Relaxed structures from a DFT study of IrF adsorbed on Ir(211) precovered with 5.5 H per nm²

They can include metastable forms and reference structures, such as a clean host or a free molecule. Learned potentials proposed many of the starting structures, and made any amorphous part.

A slab (FH6Ir73), relaxed in rev-vdW-DF2 with the first 36 atoms held:
80
Lattice="10.5678 0 0 -2.1136 10.3543 0 0 0 25" pbc="T T F"
Ir 9.511 0.863 6
Ir 7.397 2.589 6
Ir 5.284 4.314 6
Ir 3.17 6.04 6
Ir 1.057 7.766 6
Ir -1.057 9.492 6
Ir 3.523 0 6.788
Ir 1.409 1.726 6.788
Ir -0.705 3.451 6.788
Ir 7.75 5.177 6.788
Ir 5.636 6.903 6.788
Ir 3.523 8.629 6.788
Ir 5.988 0.863 7.575
Ir 3.875 2.589 7.575
Ir 1.761 4.314 7.575
Ir -0.352 6.04 7.575
Ir 8.102 7.766 7.575
Ir 5.988 9.492 7.575
Ir 0 0 8.363
Ir 8.454 1.726 8.363
Ir 6.341 3.451 8.363
Ir 4.227 5.177 8.363
Ir 2.114 6.903 8.363
Ir 0 8.629 8.363
Ir 2.466 0.863 9.151
Ir 0.352 2.589 9.151
Ir 8.806 4.314 9.151
Ir 6.693 6.04 9.151
Ir 4.579 7.766 9.151
Ir 2.466 9.492 9.151
Ir 7.045 0 9.938
Ir 4.932 1.726 9.938
Ir 2.818 3.451 9.938
Ir 0.705 5.177 9.938
Ir -1.409 6.903 9.938
Ir 7.045 8.629 9.938
Ir 9.493 0.844 10.712
Ir 7.382 2.568 10.71
Ir 5.269 4.292 10.711
Ir 3.155 6.024 10.713
Ir 1.045 7.751 10.71
Ir -1.07 9.472 10.711
Ir 1.396 1.705 11.464
Ir 9.846 3.43 11.464
Ir 7.731 5.151 11.466
Ir 5.615 6.89 11.467
Ir 3.506 8.609 11.47
Ir 1.397 10.33 11.463
Ir 5.986 0.857 12.249
Ir 3.875 2.6 12.269
Ir 1.766 4.336 12.272
Ir -0.355 6.037 12.272
Ir 8.123 7.776 12.271
Ir 5.998 9.495 12.272
Ir 0 0.011 13.103
Ir 6.335 3.486 13.146
Ir 4.238 5.181 13.102
Ir 2.118 6.913 13.114
Ir 0.011 8.646 13.125
Ir 8.495 1.726 13.154
Ir 2.467 0.854 13.778
Ir 0.367 2.563 13.78
Ir 8.783 4.289 13.831
Ir 6.673 6.051 13.783
Ir 4.579 7.729 13.8
Ir 2.418 9.485 13.792
Ir 2.759 3.395 14.547
Ir 7.026 0.003 14.581
Ir 4.902 1.699 14.558
Ir 0.651 5.108 14.551
Ir 9.11 6.841 14.55
Ir 7.024 8.563 14.551
H 3.79 8.906 15.04
Ir 7.302 2.5 15.292
H 4.064 2.903 15.641
H 2.018 4.644 15.622
H -0.079 6.368 15.61
H 8.398 8.102 15.621
H 6.302 9.794 15.611
F 7.458 2.814 17.15

A slab (FH6Ir73), relaxed in rev-vdW-DF2 with the first 36 atoms held:
80
Lattice="10.5678 0 0 -2.1136 10.3543 0 0 0 25" pbc="T T F"
Ir 9.511 0.863 6
Ir 7.397 2.589 6
Ir 5.284 4.314 6
Ir 3.17 6.04 6
Ir 1.057 7.766 6
Ir -1.057 9.492 6
Ir 3.523 0 6.788
Ir 1.409 1.726 6.788
Ir -0.705 3.451 6.788
Ir 7.75 5.177 6.788
Ir 5.636 6.903 6.788
Ir 3.523 8.629 6.788
Ir 5.988 0.863 7.575
Ir 3.875 2.589 7.575
Ir 1.761 4.314 7.575
Ir -0.352 6.04 7.575
Ir 8.102 7.766 7.575
Ir 5.988 9.492 7.575
Ir 0 0 8.363
Ir 8.454 1.726 8.363
Ir 6.341 3.451 8.363
Ir 4.227 5.177 8.363
Ir 2.114 6.903 8.363
Ir 0 8.629 8.363
Ir 2.466 0.863 9.151
Ir 0.352 2.589 9.151
Ir 8.806 4.314 9.151
Ir 6.693 6.04 9.151
Ir 4.579 7.766 9.151
Ir 2.466 9.492 9.151
Ir 7.045 0 9.938
Ir 4.932 1.726 9.938
Ir 2.818 3.451 9.938
Ir 0.705 5.177 9.938
Ir -1.409 6.903 9.938
Ir 7.045 8.629 9.938
Ir 9.492 0.842 10.711
Ir 7.38 2.567 10.711
Ir 5.269 4.293 10.706
Ir 3.154 6.021 10.713
Ir 1.042 7.75 10.711
Ir -1.07 9.474 10.71
Ir 1.397 1.708 11.466
Ir 9.842 3.426 11.469
Ir 7.731 5.152 11.469
Ir 5.618 6.886 11.464
Ir 3.499 8.601 11.469
Ir 1.392 10.333 11.459
Ir 5.986 0.858 12.245
Ir 3.877 2.603 12.267
Ir 1.765 4.336 12.278
Ir -0.354 6.037 12.28
Ir 8.126 7.778 12.269
Ir 6 9.494 12.268
Ir 0.004 0.008 13.103
Ir 4.245 5.179 13.104
Ir 0.011 8.653 13.128
Ir 8.493 1.726 13.153
Ir 6.33 3.489 13.152
Ir 2.141 6.937 13.152
Ir 2.465 0.85 13.777
Ir 0.365 2.563 13.781
Ir 8.782 4.284 13.831
Ir 6.667 6.051 13.783
Ir 4.585 7.772 13.782
Ir 2.462 9.502 13.78
Ir 2.765 3.375 14.548
Ir 7.005 8.565 14.547
Ir 4.913 1.682 14.553
Ir 0.653 5.111 14.58
Ir 9.088 6.84 14.552
Ir 4.892 10.327 14.556
H 1.792 6.513 14.812
Ir 7.316 2.491 15.286
H 4.07 2.887 15.641
H 8.372 8.083 15.631
H 6.252 9.752 15.628
H 1.916 4.472 15.695
H -0.232 6.221 15.69
F 7.478 2.678 17.162

A slab (FH6Ir73), relaxed in rev-vdW-DF2 with the first 36 atoms held:
80
Lattice="10.5678 0 0 -2.1136 10.3543 0 0 0 25" pbc="T T F"
Ir 9.511 0.863 6
Ir 7.397 2.589 6
Ir 5.284 4.314 6
Ir 3.17 6.04 6
Ir 1.057 7.766 6
Ir -1.057 9.492 6
Ir 3.523 0 6.788
Ir 1.409 1.726 6.788
Ir -0.705 3.451 6.788
Ir 7.75 5.177 6.788
Ir 5.636 6.903 6.788
Ir 3.523 8.629 6.788
Ir 5.988 0.863 7.575
Ir 3.875 2.589 7.575
Ir 1.761 4.314 7.575
Ir -0.352 6.04 7.575
Ir 8.102 7.766 7.575
Ir 5.988 9.492 7.575
Ir 0 0 8.363
Ir 8.454 1.726 8.363
Ir 6.341 3.451 8.363
Ir 4.227 5.177 8.363
Ir 2.114 6.903 8.363
Ir 0 8.629 8.363
Ir 2.466 0.863 9.151
Ir 0.352 2.589 9.151
Ir 8.806 4.314 9.151
Ir 6.693 6.04 9.151
Ir 4.579 7.766 9.151
Ir 2.466 9.492 9.151
Ir 7.045 0 9.938
Ir 4.932 1.726 9.938
Ir 2.818 3.451 9.938
Ir 0.705 5.177 9.938
Ir -1.409 6.903 9.938
Ir 7.045 8.629 9.938
Ir 9.493 0.842 10.711
Ir 7.383 2.567 10.707
Ir 5.268 4.291 10.708
Ir 3.151 6.022 10.716
Ir 1.044 7.753 10.706
Ir -1.071 9.471 10.713
Ir 1.395 1.704 11.467
Ir 9.846 3.427 11.47
Ir 7.729 5.152 11.466
Ir 5.612 6.881 11.474
Ir 3.505 8.608 11.459
Ir 1.393 10.337 11.462
Ir 5.987 0.861 12.244
Ir 3.874 2.601 12.271
Ir 1.765 4.334 12.276
Ir -0.351 6.042 12.273
Ir 8.124 7.775 12.271
Ir 6.001 9.492 12.267
Ir 0.003 0.011 13.105
Ir 6.342 3.483 13.145
Ir 4.25 5.198 13.132
Ir 2.122 6.928 13.127
Ir 0.018 8.643 13.124
Ir 8.488 1.727 13.152
Ir 2.463 0.848 13.778
Ir 0.366 2.561 13.783
Ir 8.783 4.287 13.832
Ir 6.686 6.06 13.786
Ir 4.57 7.782 13.78
Ir 2.457 9.482 13.776
Ir 7.005 8.568 14.55
Ir 4.915 1.656 14.552
Ir 2.759 3.389 14.577
Ir 0.637 5.11 14.552
Ir 9.111 6.844 14.551
Ir 4.893 10.329 14.553
H 3.91 4.777 14.802
Ir 7.309 2.489 15.289
H -0.086 6.362 15.621
H 8.386 8.099 15.615
H 6.251 9.752 15.63
H 3.959 2.709 15.693
H 1.882 4.508 15.695
F 7.46 2.721 17.16
